Relaxed structures from a DFT study of the gas-phase insertion SiH2Cl2 + SiH2 → SiH3SiHCl2

They can include metastable forms and fragments. Learned potentials proposed many of the starting structures.

An intermediate (2 Cl, 4 H and 2 Si atoms, singlet), relaxed in ωB97X-D3(BJ):
8
pbc="F F F"
Cl -1.032 -1.978 -0.632
Si -0.035 -0.18 -0.548
H -1.007 0.281 0.986
H 1.209 -0.376 -1.311
Cl -1.159 1.145 -1.65
Si 0.346 0.564 1.687
H 0.88 -0.747 1.066
H 0.799 1.292 0.401

The reactants' complex (2 Cl, 4 H and 2 Si atoms, singlet), relaxed in ωB97X-D3(BJ):
8
pbc="F F F"
Cl -0.732 0.765 1.273
Si -0.727 0.177 -0.731
H -0.362 -1.241 -0.8
H 0.1 1.129 -1.481
Cl -2.661 0.385 -1.357
Si 1.622 0.024 1.569
H 1.672 0.157 0.042
H 1.088 -1.397 1.485
